Relaxed structures: Cmcm ScSi(111) on R3m InGaZnO4(11-20)

5 cells of ScSi(111) on 3 of InGaZnO4(11-20), with [3-1-2] along [1-10-1]; the film is strained by +4.5% and +1.8% in the plane and −0.7% along its normal. The learned potential PET-MAD placed the film on the substrate, for up to three pairs of terminations. DFT then relaxed up to 6 Å on each side of the interface, with the rest of the substrate held and the rest of the film rigid, and the same atoms of each slab alone.

The interface (33 Ga, 33 In, 132 O, 50 Sc, 50 Si and 33 Zn atoms), relaxed in r2SCAN+rVV10:
331
Lattice="1.911 8.5737 0 -17.1989 0 0 0 0 43.2" pbc="T T F"
O -13.31 4.18 6.638
O -7.577 4.18 6.638
O -1.844 4.18 6.638
O -11.153 2.14 6.748
O -5.42 2.14 6.748
O 0.313 2.14 6.748
O -13.363 7.833 6.668
O -7.63 7.833 6.668
O -1.897 7.833 6.668
O -15.416 5.733 6.781
O -9.683 5.733 6.781
O -3.95 5.733 6.781
In -15.264 3.436 6.896
In -9.531 3.436 6.896
In -3.798 3.436 6.896
Ga -13.57 6.018 6.91
Ga -7.837 6.018 6.91
Ga -2.104 6.018 6.91
Zn -16.832 0.28 7.007
Zn -11.1 0.28 7.007
Zn -5.367 0.28 7.007
O -14.285 2 8.309
O -8.553 2 8.309
O -2.82 2 8.309
In -12.397 3.05 8.31
In -6.665 3.05 8.31
In -0.932 3.05 8.31
O -10.439 8.067 8.277
O -4.706 8.067 8.277
O 1.027 8.067 8.277
Zn -12.371 8.566 8.291
Zn -6.638 8.566 8.291
Zn -0.905 8.566 8.291
Ga -10.542 6.088 8.39
Ga -4.809 6.088 8.39
Ga 0.924 6.088 8.39
O -12.428 6.097 8.454
O -6.696 6.097 8.454
O -0.963 6.097 8.454
O -10.586 4.138 8.623
O -4.853 4.138 8.623
O 0.88 4.138 8.623
O -11.488 1.94 10.039
O -5.755 1.94 10.039
O -0.022 1.94 10.039
O -13.411 4.095 10.033
O -7.678 4.095 10.033
O -1.945 4.095 10.033
O -15.283 6.177 10.047
O -9.55 6.177 10.047
O -3.817 6.177 10.047
O -13.33 8.072 10.003
O -7.597 8.072 10.003
O -1.864 8.072 10.003
In -15.287 2.963 10.066
In -9.554 2.963 10.066
In -3.821 2.963 10.066
Ga -13.383 6.053 10.07
Ga -7.65 6.053 10.07
Ga -1.917 6.053 10.07
Zn -15.267 8.552 10.059
Zn -9.534 8.552 10.059
Zn -3.801 8.552 10.059
Zn -14.332 0.006 11.695
Zn -8.599 0.006 11.695
Zn -2.866 0.006 11.695
O -14.332 1.974 11.695
O -8.599 1.974 11.695
O -2.867 1.974 11.695
In -12.421 3.033 11.695
In -6.688 3.033 11.695
In -0.956 3.033 11.695
O -16.243 4.107 11.695
O -10.51 4.107 11.695
O -4.777 4.107 11.695
O -12.421 6.074 11.695
Ga -10.51 6.055 11.695
O -6.688 6.074 11.695
Ga -4.777 6.055 11.695
O -0.956 6.074 11.695
Ga 0.956 6.055 11.695
O -10.51 8.024 11.695
O -4.777 8.024 11.695
O 0.956 8.024 11.695
Zn -11.466 0.006 13.35
Zn -5.733 0.006 13.35
Zn 0 0.006 13.35
O -11.466 1.974 13.35
O -5.733 1.974 13.35
O 0 1.974 13.35
In -15.288 3.033 13.35
In -9.555 3.033 13.35
In -3.822 3.033 13.35
O -13.377 4.107 13.35
O -7.644 4.107 13.35
O -1.911 4.107 13.35
O -15.288 6.074 13.35
Ga -13.377 6.055 13.35
O -9.555 6.074 13.35
Ga -7.644 6.055 13.35
O -3.822 6.074 13.35
Ga -1.911 6.055 13.35
O -13.377 8.024 13.35
O -7.644 8.024 13.35
O -1.911 8.024 13.35
Zn -14.332 0.006 15.005
Zn -8.599 0.006 15.005
Zn -2.866 0.006 15.005
O -14.332 1.974 15.005
O -8.599 1.974 15.005
O -2.867 1.974 15.005
In -12.421 3.033 15.005
In -6.688 3.033 15.005
In -0.956 3.033 15.005
O -16.243 4.107 15.005
O -10.51 4.107 15.005
O -4.777 4.107 15.005
O -12.421 6.074 15.005
Ga -10.51 6.055 15.005
O -6.688 6.074 15.005
Ga -4.777 6.055 15.005
O -0.956 6.074 15.005
Ga 0.956 6.055 15.005
O -10.51 8.024 15.005
O -4.777 8.024 15.005
O 0.956 8.024 15.005
Zn -11.466 0.006 16.66
Zn -5.733 0.006 16.66
Zn 0 0.006 16.66
O -11.466 1.974 16.66
O -5.733 1.974 16.66
O 0 1.974 16.66
In -15.288 3.033 16.66
In -9.555 3.033 16.66
In -3.822 3.033 16.66
O -13.377 4.107 16.66
O -7.644 4.107 16.66
O -1.911 4.107 16.66
O -15.288 6.074 16.66
Ga -13.377 6.055 16.66
O -9.555 6.074 16.66
Ga -7.644 6.055 16.66
O -3.822 6.074 16.66
Ga -1.911 6.055 16.66
O -13.377 8.024 16.66
O -7.644 8.024 16.66
O -1.911 8.024 16.66
Zn -14.332 0.006 18.315
Zn -8.599 0.006 18.315
Zn -2.866 0.006 18.315
O -14.332 1.974 18.315
O -8.599 1.974 18.315
O -2.867 1.974 18.315
In -12.421 3.033 18.315
In -6.688 3.033 18.315
In -0.956 3.033 18.315
O -16.243 4.107 18.315
O -10.51 4.107 18.315
O -4.777 4.107 18.315
O -12.421 6.074 18.315
Ga -10.51 6.055 18.315
O -6.688 6.074 18.315
Ga -4.777 6.055 18.315
O -0.956 6.074 18.315
Ga 0.956 6.055 18.315
O -10.51 8.024 18.315
O -4.777 8.024 18.315
O 0.956 8.024 18.315
Zn -5.671 0.057 19.887
O 0.063 1.968 19.922
Ga -13.416 5.973 19.9
O -3.806 6.049 19.936
O -9.524 6.085 19.931
O -13.434 8.002 19.932
Zn -0.035 0.009 19.974
O -11.427 1.929 19.988
O -5.743 2.016 20.015
In -9.546 3.045 19.967
In -15.244 3.053 19.985
In -3.801 3.057 19.962
O -13.335 4.035 20.046
O -7.638 4.14 19.985
O -1.867 4.117 19.99
O -15.304 6.026 19.964
Ga -7.63 6.09 19.951
Ga -1.883 6.052 19.998
O -1.894 8.007 20.004
O -7.641 8.078 19.988
Zn -9.563 8.555 19.983
Zn -8.478 0.265 21.389
O -12.375 6.129 21.439
Zn -12.3 8.499 21.393
O -2.837 1.957 21.529
O -4.814 8.118 21.505
O -14.249 1.861 21.631
In -0.886 2.961 21.558
In -6.642 3.206 21.635
O -10.537 4.031 21.587
Ga -10.48 5.987 21.564
Ga -4.751 6.024 21.57
O -6.664 6.17 21.58
O 0.949 8.03 21.639
O -16.131 4.045 21.733
O -4.719 4.07 21.684
Ga 1.013 6.001 21.667
O -0.913 6.082 21.691
O -10.466 7.956 21.669
Zn -0.937 8.563 21.664
O -8.504 2.139 21.79
In -12.28 2.768 21.786
O -3.604 6.296 22.965
Zn -3.709 8.306 23.027
Ga -13.267 5.946 23.051
O -9.464 5.895 23.116
O -15.043 6.273 23.111
O -0.032 1.889 23.166
Ga -7.608 6.133 23.246
In -3.682 2.784 23.335
O -1.735 3.874 23.307
Ga -1.868 5.775 23.31
In -15.162 2.737 23.37
In -9.37 3.522 23.419
Zn 1.751 8.435 23.372
O -1.83 8.534 23.436
O -11.711 1.524 23.51
O -12.782 4.191 23.468
O -7.176 4.276 23.467
Zn -10.469 8.199 23.679
O -12.425 7.426 23.807
O -6.057 0.785 24.697
O -9.203 0.201 24.911
Sc -0.452 3.086 24.854
Sc -10.696 1.604 25.226
Si -12.36 4.144 25.177
Sc -6.393 4.889 25.425
Sc -2.149 8.54 25.404
Si -7.812 7.22 25.458
Si -16.591 0.448 25.576
Si -5.757 2.257 25.576
Si -1.488 5.793 25.634
Sc -12.775 6.957 25.737
Sc -14.072 1.77 26.137
Sc -9.776 5.02 26.069
Sc -5.546 8.571 26.072
Si -14.532 4.574 26.216
Si -3.81 6.177 26.215
Sc 1.021 6.801 26.154
Si -10.211 7.879 26.242
Si -1.602 1.03 26.28
Sc -3.37 3.358 26.261
Si -8.006 2.77 26.371
Si -11.67 0.972 27.928
Si -1.032 2.663 27.966
Si -7.482 4.369 28.007
Si -3.347 7.803 27.992
Sc -12.338 3.74 28.067
Si -13.985 6.083 28.053
Sc -16.524 0.294 28.223
Sc -1.621 5.463 28.226
Sc -8.096 7.134 28.159
Sc -5.795 2.026 28.252
Sc -2.697 0.305 28.733
Sc -9.188 2.027 28.711
Sc -15.659 3.715 28.659
Sc -4.95 5.4 28.702
Sc -11.439 7.159 28.699
Si -14.027 1.375 28.824
Si -9.833 4.775 28.814
Si 0.898 6.507 28.848
Si -5.603 8.218 28.849
Si -3.283 3.057 28.892
Si -6.946 1.281 30.576
Si -13.443 2.996 30.576
Si -2.742 4.71 30.576
Si -9.239 6.425 30.576
Si 1.462 8.14 30.576
Sc -11.772 0.665 30.735
Sc -1.07 2.38 30.735
Sc -7.568 4.095 30.735
Sc -14.065 5.809 30.735
Sc -3.364 7.524 30.735
Sc -15.109 0.605 31.285
Sc -4.407 2.32 31.285
Sc -10.905 4.035 31.285
Sc -0.203 5.749 31.285
Sc -6.701 7.464 31.285
Si -9.232 1.703 31.442
Si -15.729 3.417 31.442
Si -5.027 5.132 31.442
Si -11.525 6.847 31.442
Si -0.823 8.562 31.442
Si -2.172 1.608 33.146
Si -8.67 3.322 33.146
Si -15.167 5.037 33.146
Si -4.466 6.752 33.146
Si -10.963 8.467 33.146
Sc -6.991 0.981 33.313
Sc -13.488 2.695 33.313
Sc -2.787 4.41 33.313
Sc -9.284 6.125 33.313
Sc 1.418 7.84 33.313
Sc -10.356 0.924 33.847
Sc 0.345 2.639 33.847
Sc -6.152 4.354 33.847
Sc -12.649 6.068 33.847
Sc -1.948 7.783 33.847
Si -15.145 0.327 33.987
Si -4.444 2.042 33.987
Si -10.941 3.756 33.987
Si -0.24 5.471 33.987
Si -6.737 7.186 33.987
Si -8.161 0.178 35.836
Si -14.658 1.893 35.836
Si -3.957 3.607 35.836
Si -10.454 5.322 35.836
Si 0.248 7.037 35.836
Sc -2.177 1.278 35.852
Sc -8.674 2.993 35.852
Sc -15.172 4.707 35.852
Sc -4.47 6.422 35.852
Sc -10.967 8.137 35.852
Sc -5.561 1.306 36.312
Sc -12.059 3.02 36.312
Sc -1.357 4.735 36.312
Sc -7.854 6.45 36.312
Sc -14.352 8.165 36.312
Si -10.415 0.75 36.612
Si 0.287 2.464 36.612
Si -6.21 4.179 36.612
Si -12.708 5.894 36.612
Si -2.006 7.609 36.612

The strained slab of Cmcm ScSi(111) alone (50 Sc and 50 Si atoms), relaxed in r2SCAN+rVV10:
100
Lattice="1.911 8.5737 0 -17.1989 0 0 0 0 25.6" pbc="T T F"
Si -16.453 0.505 7.193
Si -5.751 2.22 7.192
Si -12.248 3.934 7.193
Si -1.547 5.649 7.193
Si -8.044 7.364 7.193
Sc -10.59 1.649 7.481
Sc 0.112 3.364 7.481
Sc -6.385 5.079 7.481
Sc -12.883 6.794 7.481
Sc -2.181 8.508 7.481
Si -1.501 1.075 7.938
Sc -13.966 1.68 7.946
Si -7.998 2.789 7.938
Sc -3.264 3.395 7.946
Si -14.495 4.504 7.938
Sc -9.761 5.109 7.946
Si -3.794 6.219 7.938
Sc 0.94 6.824 7.946
Si -10.291 7.934 7.938
Sc -5.557 8.539 7.946
Si -11.698 0.936 9.814
Si -0.997 2.651 9.814
Si -7.494 4.365 9.814
Si -13.991 6.08 9.814
Si -3.29 7.795 9.814
Sc -16.5 0.323 9.945
Sc -5.799 2.038 9.944
Sc -12.296 3.752 9.945
Sc -1.594 5.467 9.945
Sc -8.092 7.182 9.945
Sc -2.644 0.283 10.483
Sc -9.141 1.997 10.483
Sc -15.638 3.712 10.483
Sc -4.937 5.427 10.483
Sc -11.434 7.142 10.483
Si -13.988 1.361 10.647
Si -3.286 3.075 10.647
Si -9.784 4.79 10.647
Si 0.918 6.505 10.647
Si -5.58 8.22 10.647
Si -6.926 1.271 12.368
Si -13.423 2.986 12.368
Si -2.721 4.701 12.368
Si -9.219 6.415 12.368
Si 1.483 8.13 12.368
Sc -11.751 0.655 12.527
Sc -1.05 2.37 12.527
Sc -7.547 4.085 12.527
Sc -14.045 5.799 12.527
Sc -3.343 7.514 12.527
Sc -15.088 0.595 13.077
Sc -4.387 2.31 13.077
Sc -10.884 4.025 13.077
Sc -0.183 5.739 13.077
Sc -6.68 7.454 13.077
Si -9.211 1.693 13.233
Si -15.708 3.408 13.233
Si -5.007 5.122 13.233
Si -11.504 6.837 13.233
Si -0.803 8.552 13.233
Si -2.152 1.598 14.937
Si -8.649 3.312 14.937
Si -15.147 5.027 14.937
Si -4.445 6.742 14.937
Si -10.942 8.457 14.937
Sc -6.97 0.971 15.105
Sc -13.468 2.685 15.105
Sc -2.766 4.4 15.105
Sc -9.263 6.115 15.105
Sc 1.438 7.83 15.105
Sc -10.336 0.914 15.638
Sc 0.366 2.629 15.638
Sc -6.132 4.344 15.638
Sc -12.629 6.059 15.638
Sc -1.928 7.773 15.638
Si -15.125 0.317 15.779
Si -4.423 2.032 15.779
Si -10.921 3.746 15.779
Si -0.219 5.461 15.779
Si -6.717 7.176 15.779
Si -8.14 0.168 17.628
Sc -2.156 1.268 17.644
Si -14.638 1.883 17.628
Sc -8.654 2.983 17.644
Si -3.936 3.598 17.628
Sc -15.151 4.697 17.644
Si -10.434 5.312 17.628
Sc -4.449 6.412 17.644
Si 0.268 7.027 17.628
Sc -10.947 8.127 17.644
Sc -5.541 1.296 18.104
Sc -12.038 3.01 18.104
Sc -1.337 4.725 18.104
Sc -7.834 6.44 18.104
Sc -14.331 8.155 18.104
Si -10.394 0.74 18.404
Si 0.307 2.454 18.404
Si -6.19 4.169 18.404
Si -12.687 5.884 18.404
Si -1.986 7.599 18.404
